Relaxed surfaces of PaAu2Al (Fm-3m)

Miller indices refer to the conventional cell with roughly a = 6.8 Å. A slab's termination, or an adsorbate's site, needn't be the most stable one. Unless it was free, the lattice is the bulk crystal's, which may come from another functional.

A (110) slab with CO added as an adsorbate (Al6Au12COPa6), relaxed in RPBE with the first 16 atoms held:
26
Lattice="8.5181 0 0 2.8394 8.031 0 0 0 20.418" pbc="T T F"
Au 2.337 4.669 6.098
Au 6.152 7.367 6.097
Au 5.818 1.108 6.529
Au 8.349 2.898 6.54
Al 2.848 2.01 6.646
Al 8.518 6.037 6.646
Pa 5.395 4.399 6.666
Pa 3.102 7.643 6.666
Al 7.092 2.008 8.749
Au 1.429 1.004 8.943
Au 7.097 5.035 8.943
Pa 4.267 0.011 8.959
Au 4.246 3.019 8.959
Pa 9.927 4.013 8.954
Au 9.935 7.02 8.959
Al 4.261 6.03 9.149
Al 2.83 2.091 11.2
Al 8.441 6.068 11.217
Pa 8.186 0.446 11.388
Pa 6.098 3.489 11.356
Au 3.079 5.137 11.366
Au 5.509 6.754 11.361
Au 4.912 0.563 11.775
Au 9.224 3.635 11.84
C 7.392 2.289 12.674
O 7.966 1.295 13.37
